Relaxed surfaces of MnPt8 (I4/mmm)

Miller indices refer to the conventional cell with roughly a = 8.4 Å, c = 3.9 Å. A slab's termination, or an adsorbate's site, needn't be the most stable one. Unless it was free, the lattice is the bulk crystal's, which may come from another functional.

A (301) slab with OH added as an adsorbate (1 H, 4 Mn, 1 O and 32 Pt atoms, net moment 18 μB), relaxed in RPBE with the first 18 atoms held:
38
Lattice="8.4338 0 0 4.2163 7.3043 0 0 0 21.2171" pbc="T T F"
Pt 1.43 0.826 5.923
Pt 4.202 0.825 5.91
Pt 2.815 3.227 5.91
Mn 5.627 3.249 5.862
Pt 8.437 3.254 5.893
Pt 7.036 5.68 5.893
Pt 7.042 0.824 5.962
Pt 4.234 5.687 5.962
Pt 9.831 5.676 5.962
Pt 7.016 4.051 8.149
Mn 2.811 1.623 8.169
Pt 5.586 1.639 8.154
Pt 8.471 1.614 8.243
Pt 4.212 4.018 8.154
Pt 5.633 6.53 8.243
Pt 9.862 4.038 8.272
Pt 8.427 6.522 8.272
Pt 11.254 6.498 8.311
Pt 4.216 2.434 10.413
Pt 7.04 2.408 10.447
Pt 5.605 4.892 10.446
Mn 0.005 0.003 10.535
Pt 2.782 0.013 10.464
Pt 1.403 2.402 10.465
Pt 8.46 4.884 10.583
Pt 11.242 4.917 10.581
Pt 9.879 7.279 10.58
Pt 4.206 0.81 12.747
Pt 2.804 3.237 12.747
Pt 1.389 0.802 12.771
Pt 7.055 0.81 12.783
Pt 8.429 3.246 12.812
Pt 5.632 3.252 12.76
Pt 4.23 5.704 12.783
Pt 7.024 5.676 12.811
Mn 9.827 5.68 13.02
O 9.855 5.703 14.833
H 9.02 5.383 15.225

A (301) slab with O2H added as an adsorbate (1 H, 4 Mn, 2 O and 32 Pt atoms, net moment 17.9 μB), relaxed in RPBE with the first 18 atoms held:
39
Lattice="8.4338 0 0 4.2163 7.3043 0 0 0 21.2171" pbc="T T F"
Pt 1.43 0.826 5.923
Pt 4.202 0.825 5.91
Pt 2.815 3.227 5.91
Mn 5.627 3.249 5.862
Pt 8.437 3.254 5.893
Pt 7.036 5.68 5.893
Pt 7.042 0.824 5.962
Pt 4.234 5.687 5.962
Pt 9.831 5.676 5.962
Pt 7.016 4.051 8.149
Mn 2.811 1.623 8.169
Pt 5.586 1.639 8.154
Pt 8.471 1.614 8.243
Pt 4.212 4.018 8.154
Pt 5.633 6.53 8.243
Pt 9.862 4.038 8.272
Pt 8.427 6.522 8.272
Pt 11.254 6.498 8.311
Pt 4.214 2.434 10.41
Pt 7.039 2.405 10.446
Pt 5.605 4.891 10.447
Mn 0.004 0.001 10.536
Pt 2.781 0.011 10.466
Pt 1.402 2.401 10.465
Pt 8.459 4.883 10.584
Pt 11.24 4.917 10.582
Pt 9.878 7.278 10.58
Pt 4.207 0.806 12.746
Pt 2.801 3.237 12.749
Pt 1.39 0.8 12.772
Pt 7.053 0.806 12.788
Pt 5.634 3.249 12.757
Pt 8.429 3.242 12.809
Pt 4.228 5.704 12.785
Pt 7.026 5.674 12.811
Mn 9.847 5.674 13.03
O 9.696 5.846 14.865
O 10.469 4.846 15.572
H 9.773 4.186 15.779

A (301) slab (4 Mn and 32 Pt atoms, net moment 18.8 μB), relaxed in RPBE with the first 18 atoms held:
36
Lattice="8.4338 0 0 4.2163 7.3043 0 0 0 21.2171" pbc="T T F"
Pt 1.43 0.826 5.923
Pt 4.202 0.825 5.91
Pt 2.815 3.227 5.91
Mn 5.627 3.249 5.862
Pt 8.437 3.254 5.893
Pt 7.036 5.68 5.893
Pt 7.042 0.824 5.962
Pt 4.234 5.687 5.962
Pt 9.831 5.676 5.962
Pt 7.016 4.051 8.149
Mn 2.811 1.623 8.169
Pt 5.586 1.639 8.154
Pt 8.471 1.614 8.243
Pt 4.212 4.018 8.154
Pt 5.633 6.53 8.243
Pt 9.862 4.038 8.272
Pt 8.427 6.522 8.272
Pt 11.254 6.498 8.311
Pt 4.214 2.433 10.416
Mn 0.003 0.002 10.55
Pt 2.777 0.01 10.477
Pt 1.397 2.4 10.477
Pt 7.038 2.407 10.455
Pt 5.603 4.892 10.455
Pt 8.448 4.878 10.572
Pt 11.249 4.91 10.568
Pt 9.877 7.288 10.568
Pt 1.382 0.798 12.789
Pt 4.206 0.799 12.763
Pt 7.042 0.797 12.81
Pt 2.794 3.243 12.763
Pt 5.63 3.251 12.76
Pt 8.432 3.252 12.832
Pt 4.21 5.701 12.81
Pt 7.031 5.677 12.831
Mn 9.835 5.678 12.865

A (301) slab with H added as an adsorbate (1 H, 4 Mn and 32 Pt atoms, net moment 19.1 μB), relaxed in RPBE with the first 18 atoms held:
37
Lattice="8.4338 0 0 4.2163 7.3043 0 0 0 21.2171" pbc="T T F"
Pt 1.43 0.826 5.923
Pt 4.202 0.825 5.91
Pt 2.815 3.227 5.91
Mn 5.627 3.249 5.862
Pt 8.437 3.254 5.893
Pt 7.036 5.68 5.893
Pt 7.042 0.824 5.962
Pt 4.234 5.687 5.962
Pt 9.831 5.676 5.962
Pt 7.016 4.051 8.149
Mn 2.811 1.623 8.169
Pt 5.586 1.639 8.154
Pt 8.471 1.614 8.243
Pt 4.212 4.018 8.154
Pt 5.633 6.53 8.243
Pt 9.862 4.038 8.272
Pt 8.427 6.522 8.272
Pt 11.254 6.498 8.311
Pt 4.217 2.435 10.412
Mn 0.011 0.007 10.547
Pt 2.783 0.005 10.491
Pt 1.395 2.408 10.491
Pt 7.046 2.413 10.461
Pt 5.613 4.896 10.461
Pt 8.448 4.878 10.579
Pt 11.256 4.913 10.564
Pt 9.882 7.293 10.564
Pt 1.401 0.809 12.802
Pt 4.229 0.82 12.767
Pt 7.062 0.806 12.807
Pt 5.624 3.247 12.756
Pt 2.824 3.252 12.767
Pt 4.229 5.713 12.807
Pt 8.476 3.249 12.888
Pt 7.051 5.716 12.888
Mn 9.882 5.706 12.85
H 7.837 4.525 13.911

A (301) slab with H added as an adsorbate (1 H, 4 Mn and 32 Pt atoms, net moment 19.1 μB), relaxed in RPBE with the first 18 atoms held:
37
Lattice="8.4338 0 0 4.2163 7.3043 0 0 0 21.2171" pbc="T T F"
Pt 1.43 0.826 5.923
Pt 4.202 0.825 5.91
Pt 2.815 3.227 5.91
Mn 5.627 3.249 5.862
Pt 8.437 3.254 5.893
Pt 7.036 5.68 5.893
Pt 7.042 0.824 5.962
Pt 4.234 5.687 5.962
Pt 9.831 5.676 5.962
Pt 7.016 4.051 8.149
Mn 2.811 1.623 8.169
Pt 5.586 1.639 8.154
Pt 8.471 1.614 8.243
Pt 4.212 4.018 8.154
Pt 5.633 6.53 8.243
Pt 9.862 4.038 8.272
Pt 8.427 6.522 8.272
Pt 11.254 6.498 8.311
Pt 4.22 2.437 10.421
Mn 0.006 0.003 10.547
Pt 2.78 0.005 10.484
Pt 1.394 2.405 10.484
Pt 7.041 2.411 10.464
Pt 5.608 4.893 10.464
Pt 8.446 4.877 10.577
Pt 11.251 4.909 10.563
Pt 9.876 7.29 10.563
Pt 1.387 0.801 12.799
Pt 4.214 0.808 12.772
Pt 7.045 0.785 12.81
Pt 2.807 3.246 12.772
Pt 5.599 3.233 12.792
Pt 4.202 5.709 12.81
Pt 8.475 3.23 12.861
Pt 7.035 5.725 12.861
Mn 9.851 5.688 12.857
H 7.076 4.086 13.693

A (301) slab with O added as an adsorbate (4 Mn, 1 O and 32 Pt atoms, net moment 16.9 μB), relaxed in RPBE with the first 18 atoms held:
37
Lattice="8.4338 0 0 4.2163 7.3043 0 0 0 21.2171" pbc="T T F"
Pt 1.43 0.826 5.923
Pt 4.202 0.825 5.91
Pt 2.815 3.227 5.91
Mn 5.627 3.249 5.862
Pt 8.437 3.254 5.893
Pt 7.036 5.68 5.893
Pt 7.042 0.824 5.962
Pt 4.234 5.687 5.962
Pt 9.831 5.676 5.962
Pt 7.016 4.051 8.149
Mn 2.811 1.623 8.169
Pt 5.586 1.639 8.154
Pt 8.471 1.614 8.243
Pt 4.212 4.018 8.154
Pt 5.633 6.53 8.243
Pt 9.862 4.038 8.272
Pt 8.427 6.522 8.272
Pt 11.254 6.498 8.311
Pt 4.213 2.433 10.409
Pt 7.039 2.409 10.447
Pt 5.604 4.893 10.447
Mn 0.003 0.002 10.536
Pt 2.78 0.013 10.462
Pt 1.4 2.402 10.462
Pt 8.464 4.887 10.585
Pt 11.239 4.917 10.575
Pt 9.877 7.277 10.575
Pt 4.203 0.806 12.745
Pt 2.799 3.238 12.746
Pt 1.386 0.8 12.768
Pt 7.045 0.804 12.786
Pt 5.628 3.25 12.756
Pt 8.423 3.244 12.809
Pt 4.217 5.7 12.787
Pt 7.02 5.674 12.808
Mn 9.853 5.687 13.047
O 9.821 5.677 14.648

A (301) slab with CH3 added as an adsorbate (1 C, 3 H, 4 Mn and 32 Pt atoms, net moment 19.1 μB), relaxed in RPBE with the first 18 atoms held:
40
Lattice="8.4338 0 0 4.2163 7.3043 0 0 0 21.2171" pbc="T T F"
Pt 1.43 0.826 5.923
Pt 4.202 0.825 5.91
Pt 2.815 3.227 5.91
Mn 5.627 3.249 5.862
Pt 8.437 3.254 5.893
Pt 7.036 5.68 5.893
Pt 7.042 0.824 5.962
Pt 4.234 5.687 5.962
Pt 9.831 5.676 5.962
Pt 7.016 4.051 8.149
Mn 2.811 1.623 8.169
Pt 5.586 1.639 8.154
Pt 8.471 1.614 8.243
Pt 4.212 4.018 8.154
Pt 5.633 6.53 8.243
Pt 9.862 4.038 8.272
Pt 8.427 6.522 8.272
Pt 11.254 6.498 8.311
Pt 4.21 2.444 10.415
Pt 2.774 0.015 10.509
Mn 8.434 0.017 10.538
Pt 7.034 2.424 10.452
Pt 9.824 2.415 10.475
Pt 5.613 4.912 10.482
Pt 8.422 4.902 10.586
Pt 11.241 4.918 10.554
Pt 9.869 7.301 10.562
Pt 1.372 0.836 12.786
Pt 4.203 0.841 12.763
Pt 7.036 0.828 12.8
Pt 2.788 3.273 12.764
Pt 5.62 3.275 12.759
Pt 8.426 3.284 12.817
Pt 4.194 5.733 12.787
Mn 9.841 5.708 12.836
Pt 7.032 5.721 13.042
C 7.055 5.735 15.127
H 7.891 5.117 15.477
H 6.105 5.311 15.474
H 7.164 6.767 15.479
